Relaxed surfaces of LaOF (F-43m)

Miller indices refer to the conventional cell with roughly a = 5.8 Å. A slab's termination, or an adsorbate's site, needn't be the most stable one. Unless it was free, the lattice is the bulk crystal's, which may come from another functional.

A (110) slab (16 F, 16 La and 16 O atoms), relaxed in r2SCAN:
48
Lattice="4.0617 0 0 0 11.4882 0 0 0 31.8868" pbc="T T F"
F 2.031 4.093 7.69
La 0 5.74 8.04
O 2.031 6.926 8.094
F 0 1.512 9.608
La 2.031 2.922 9.89
O 0 4.342 9.886
La 2.031 8.608 9.911
F 0 7.125 9.957
O 0 9.855 10.044
La 0 0.008 11.699
O 2.031 1.502 11.746
F 2.031 4.34 11.858
F 2.031 10.127 11.93
La 0 5.798 11.994
O 2.031 7.214 11.958
F 0 1.449 13.812
La 2.031 2.883 13.901
O 0 4.327 13.92
La 2.031 8.688 13.935
O 0 10.081 13.928
F 0 7.222 13.985
La 0 0.038 15.871
O 2.031 1.477 15.869
F 2.031 4.351 15.914
La 0 5.782 16.016
O 2.031 7.221 16.018
F 2.031 10.095 15.973
F 0 1.478 17.902
La 2.031 2.944 17.952
O 0 4.337 17.959
La 2.031 8.628 17.986
O 0 10.071 17.967
F 0 7.193 18.075
La 0 0.053 19.893
O 2.031 1.47 19.929
F 2.031 4.382 19.956
F 2.031 10.084 20.029
O 2.031 7.246 20.141
La 0 5.752 20.188
O 0 4.111 21.843
F 0 1.381 21.93
La 2.031 2.864 21.976
La 2.031 8.666 21.997
O 0 10.086 22.001
F 0 7.256 22.279
O 2.031 1.182 23.793
La 0 11.484 23.847
F 2.031 9.837 24.197

A (110) slab (8 F, 8 La and 8 O atoms), relaxed in r2SCAN:
24
Lattice="4.0617 0 0 0 5.7441 0 0 0 29.8559" pbc="T T F"
F 2.031 4.215 7.607
La 0 0.003 7.994
O 2.031 1.189 8.102
La 2.031 2.883 9.75
O 0 4.357 9.797
F 0 1.5 9.916
F 2.031 4.326 11.835
La 0 0.045 11.924
O 2.031 1.455 11.912
F 0 1.481 13.932
La 2.031 2.913 13.885
O 0 4.354 13.9
F 2.031 4.353 15.924
La 0 0.041 15.971
O 2.031 1.481 15.955
La 2.031 2.917 17.932
O 0 4.327 17.944
F 0 1.454 18.021
F 2.031 4.372 19.94
La 0 0.011 20.106
O 2.031 1.485 20.059
O 0 4.061 21.754
La 2.031 2.875 21.862
F 0 1.343 22.249

A (331) slab (10 F, 10 La and 10 O atoms), relaxed in r2SCAN with the first 12 atoms held:
30
Lattice="4.0617 0 0 2.0308 8.8523 0 0 0 28.159" pbc="T T F"
O 2.031 2.33 11.773
La 4.062 0.932 12.103
F 4.062 8.386 12.432
O 4.062 5.591 13.091
La 2.031 4.193 13.421
F 4.062 2.795 13.75
O 0 0 14.409
La 4.062 7.455 14.738
F 2.031 6.057 15.068
O 2.031 3.261 15.727
La 4.062 1.864 16.056
F 2.031 0.466 16.386
O 2.031 1.359 8.069
La 4.062 0.134 8.278
F 4.062 7.433 8.269
O 4.062 4.549 9.374
La 2.031 3.298 9.484
F 4.062 1.864 9.884
O 2.031 7.976 10.377
La 4.062 6.489 10.609
F 2.031 5.205 11.174
O 4.062 6.515 17.159
La 2.031 5.085 17.421
F 4.062 3.711 17.695
O 4.062 0.884 18.357
La 4.062 8.325 18.629
F 2.031 7.011 19.215
O 2.031 3.724 19.511
La 4.062 2.632 19.859
F 2.031 1.061 20.549

A (111) slab (5 F, 5 La and 5 O atoms), relaxed in r2SCAN with the first 5 atoms held:
15
Lattice="4.0617 0 0 -2.0308 3.5175 0 0 0 30.5636" pbc="T T F"
F 2.031 1.173 12.795
O 0 2.345 14.453
La 2.031 1.173 15.282
F 0 0 16.111
O 2.031 1.173 17.769
O 2.031 1.173 7.882
La 0 0 8.43
F 0 2.345 9.414
O 0 0 11.088
La 0 2.345 11.774
La 0 0 18.467
F 0 2.345 19.466
O 0 0 21.148
La 0 2.345 21.835
F 2.031 1.173 22.887

A (211) slab (20 F, 20 La and 20 O atoms), relaxed in r2SCAN with the first 18 atoms held:
60
Lattice="8.1234 0 0 4.0617 9.9491 0 0 0 27.3651" pbc="T T F"
La 2.031 0 12.51
La 6.093 0 12.51
O 2.031 2.487 12.51
O 6.093 2.487 12.51
F 6.093 7.462 12.51
F 10.154 7.462 12.51
F 4.062 0.829 13.683
F 8.123 0.829 13.683
La 4.062 3.316 13.683
La 8.123 3.316 13.683
O 4.062 5.804 13.683
O 8.123 5.804 13.683
F 2.031 4.145 14.855
F 6.093 4.145 14.855
La 6.093 6.633 14.855
La 10.154 6.633 14.855
O 6.093 9.12 14.855
O 10.154 9.12 14.855
F 6.093 4.431 7.737
La 6.093 6.737 8.099
O 6.093 9.081 8.057
F 3.939 7.437 8.817
F 8.246 7.437 8.817
La 0.144 0.025 9.113
La 3.918 0.025 9.113
O 4.025 2.302 9.221
O 8.16 2.302 9.221
F 6.093 0.611 9.966
La 6.093 3.241 9.966
O 6.093 5.928 10.13
La 2.031 3.327 10.223
F 2.031 0.806 10.262
O 10.154 5.631 10.506
F 4.18 4.139 11.324
F 8.005 4.139 11.324
La 3.997 6.584 11.326
La 8.188 6.584 11.326
O 4.077 9.133 11.303
O 8.108 9.133 11.303
F 4.085 7.41 16.001
F 8.1 7.41 16.001
La 0.038 0.012 16.062
La 4.024 0.012 16.062
O 4.001 2.507 16.058
O 8.184 2.507 16.058
F 6.093 0.835 17.04
La 2.031 3.27 17.128
O 10.154 5.853 17.15
F 2.031 0.86 17.324
La 6.093 3.284 17.466
O 6.093 5.938 17.453
O 3.786 8.918 18.25
O 8.399 8.918 18.25
La 3.944 6.641 18.276
La 8.241 6.641 18.276
F 3.916 4.18 18.514
F 8.27 4.18 18.514
O 6.093 2.088 19.315
La 10.154 9.884 19.344
F 10.154 7.159 19.83
